Relaxed surfaces of Ti4GeN3 (P63/mmc)

Miller indices refer to the conventional cell with roughly a = 3.0 Å, c = 22.8 Å. A slab's termination, or an adsorbate's site, needn't be the most stable one. Unless it was free, the lattice is the bulk crystal's, which may come from another functional.

A (0001) slab (2 Ge, 6 N and 8 Ti atoms), relaxed in RPBE with the first 8 atoms held:
16
Lattice="3.0382 0 0 -1.5191 2.6312 0 0 0 35.5292" pbc="T T F"
Ge 0 1.754 5.914
Ti 0 0 8.229
N 1.519 0.877 9.349
Ti 0 1.754 10.578
N 0 0 11.839
Ti 1.519 0.877 13.099
N 0 1.754 14.308
Ti 0 0 15.452
Ge 1.519 0.877 17.578
Ti 0 0 19.702
N 0 1.754 20.856
Ti 1.519 0.877 22.066
N 0 0 23.315
Ti 0 1.754 24.581
N 1.519 0.877 25.817
Ti 0 0 26.915

A (0001) slab with H added as an adsorbate (8 Ge, 1 H, 24 N and 32 Ti atoms), relaxed in RPBE with the first 32 atoms held:
65
Lattice="6.0765 0 0 -3.0382 5.2624 0 0 0 35.5292" pbc="T T F"
Ge 0 1.754 5.914
Ge 3.038 1.754 5.914
Ge -1.519 4.385 5.914
Ge 1.519 4.385 5.914
Ti 0 0 8.229
Ti 3.038 0 8.229
Ti -1.519 2.631 8.229
Ti 1.519 2.631 8.229
N 1.519 0.877 9.349
N 4.557 0.877 9.349
N 0 3.508 9.349
N 3.038 3.508 9.349
Ti 0 1.754 10.578
Ti 3.038 1.754 10.578
Ti -1.519 4.385 10.578
Ti 1.519 4.385 10.578
N 0 0 11.839
N 3.038 0 11.839
N -1.519 2.631 11.839
N 1.519 2.631 11.839
Ti 1.519 0.877 13.099
Ti 4.557 0.877 13.099
Ti 0 3.508 13.099
Ti 3.038 3.508 13.099
N 0 1.754 14.308
N 3.038 1.754 14.308
N -1.519 4.385 14.308
N 1.519 4.385 14.308
Ti 0 0 15.452
Ti 3.038 0 15.452
Ti -1.519 2.631 15.452
Ti 1.519 2.631 15.452
Ge 1.519 0.877 17.589
Ge 4.558 0.877 17.589
Ge 0 3.508 17.589
Ge 3.038 3.508 17.589
Ti 0 0 19.726
Ti 3.038 0 19.726
Ti -1.519 2.631 19.726
Ti 1.519 2.631 19.726
N 0 1.754 20.876
N 3.038 1.754 20.875
N -1.519 4.386 20.875
N 1.519 4.386 20.875
Ti 1.521 0.876 22.086
Ti 4.556 0.876 22.086
Ti 0 3.51 22.086
Ti 3.038 3.508 22.083
N 3.038 0 23.341
N 1.52 2.632 23.338
N 4.556 2.632 23.338
N 3.038 5.261 23.338
Ti 0 1.754 24.599
Ti 3.038 1.764 24.605
Ti -1.528 4.38 24.605
Ti 1.528 4.38 24.605
N 1.523 0.875 25.836
N 4.554 0.875 25.836
N 0 3.512 25.836
N 3.038 3.508 25.833
Ti 0 0.014 26.936
Ti 3.038 0 26.936
Ti -1.507 2.624 26.936
Ti 1.507 2.624 26.936
H 0 1.754 27.941

A (0001) slab with H added as an adsorbate (8 Ge, 1 H, 24 N and 32 Ti atoms), relaxed in RPBE with the first 32 atoms held:
65
Lattice="6.0765 0 0 -3.0382 5.2624 0 0 0 35.5292" pbc="T T F"
Ge 0 1.754 5.914
Ge 3.038 1.754 5.914
Ge -1.519 4.385 5.914
Ge 1.519 4.385 5.914
Ti 0 0 8.229
Ti 3.038 0 8.229
Ti -1.519 2.631 8.229
Ti 1.519 2.631 8.229
N 1.519 0.877 9.349
N 4.557 0.877 9.349
N 0 3.508 9.349
N 3.038 3.508 9.349
Ti 0 1.754 10.578
Ti 3.038 1.754 10.578
Ti -1.519 4.385 10.578
Ti 1.519 4.385 10.578
N 0 0 11.839
N 3.038 0 11.839
N -1.519 2.631 11.839
N 1.519 2.631 11.839
Ti 1.519 0.877 13.099
Ti 4.557 0.877 13.099
Ti 0 3.508 13.099
Ti 3.038 3.508 13.099
N 0 1.754 14.308
N 3.038 1.754 14.308
N -1.519 4.385 14.308
N 1.519 4.385 14.308
Ti 0 0 15.452
Ti 3.038 0 15.452
Ti -1.519 2.631 15.452
Ti 1.519 2.631 15.452
Ge 1.519 0.877 17.588
Ge 4.557 0.877 17.587
Ge 0 3.508 17.587
Ge 3.038 3.508 17.587
Ti 3.039 0 19.724
Ti 6.076 0 19.724
Ti -1.519 2.631 19.724
Ti 1.519 2.632 19.724
N 0.001 1.753 20.873
N 3.037 1.753 20.873
N -1.519 4.387 20.873
N 1.519 4.385 20.874
Ti 1.519 0.877 22.086
Ti 4.557 0.876 22.082
Ti 0.001 3.509 22.082
Ti 3.037 3.509 22.082
N -1.519 2.631 23.329
N 1.519 2.633 23.338
N 0.001 5.262 23.338
N 3.037 5.262 23.338
Ti -0.017 1.764 24.599
Ti 3.056 1.764 24.599
Ti -1.519 4.365 24.599
Ti 1.519 4.385 24.608
N 1.519 0.877 25.758
N 4.557 0.878 25.855
N 0 3.508 25.855
N 3.039 3.508 25.855
Ti 0.035 0.02 26.95
Ti 3.004 0.02 26.95
Ti -1.519 2.631 26.931
Ti 1.519 2.591 26.95
H 1.519 0.877 28.106

A (0001) slab with N added as an adsorbate (8 Ge, 25 N and 32 Ti atoms), relaxed in RPBE with the first 32 atoms held:
65
Lattice="6.0765 0 0 -3.0382 5.2624 0 0 0 35.5292" pbc="T T F"
Ge 0 1.754 5.914
Ge 3.038 1.754 5.914
Ge -1.519 4.385 5.914
Ge 1.519 4.385 5.914
Ti 0 0 8.229
Ti 3.038 0 8.229
Ti -1.519 2.631 8.229
Ti 1.519 2.631 8.229
N 1.519 0.877 9.349
N 4.557 0.877 9.349
N 0 3.508 9.349
N 3.038 3.508 9.349
Ti 0 1.754 10.578
Ti 3.038 1.754 10.578
Ti -1.519 4.385 10.578
Ti 1.519 4.385 10.578
N 0 0 11.839
N 3.038 0 11.839
N -1.519 2.631 11.839
N 1.519 2.631 11.839
Ti 1.519 0.877 13.099
Ti 4.557 0.877 13.099
Ti 0 3.508 13.099
Ti 3.038 3.508 13.099
N 0 1.754 14.308
N 3.038 1.754 14.308
N -1.519 4.385 14.308
N 1.519 4.385 14.308
Ti 0 0 15.452
Ti 3.038 0 15.452
Ti -1.519 2.631 15.452
Ti 1.519 2.631 15.452
Ge 1.519 0.877 17.587
Ge 4.557 0.876 17.587
Ge 0.001 3.509 17.587
Ge 3.037 3.509 17.587
Ti 0 0 19.722
Ti 3.038 0 19.722
Ti -1.519 2.631 19.716
Ti 1.519 2.631 19.722
N 0 1.754 20.866
N 3.038 1.754 20.866
N -1.519 4.385 20.866
N 1.519 4.385 20.867
Ti 1.519 0.877 22.082
Ti 4.557 0.883 22.077
Ti -0.005 3.505 22.077
Ti 3.044 3.505 22.077
N 0.002 0.001 23.33
N 3.037 0.001 23.33
N -1.519 2.631 23.331
N 1.519 2.629 23.33
Ti 0.025 1.74 24.594
Ti 3.014 1.74 24.594
Ti -1.519 4.414 24.594
Ti 1.519 4.385 24.589
N 1.519 0.877 25.848
N 4.557 0.873 25.802
N 0.003 3.51 25.802
N 3.035 3.51 25.802
Ti -1.519 2.631 26.843
Ti 1.519 2.728 27.026
Ti 0.084 5.214 27.026
Ti 2.954 5.214 27.026
N 1.519 4.385 28.061
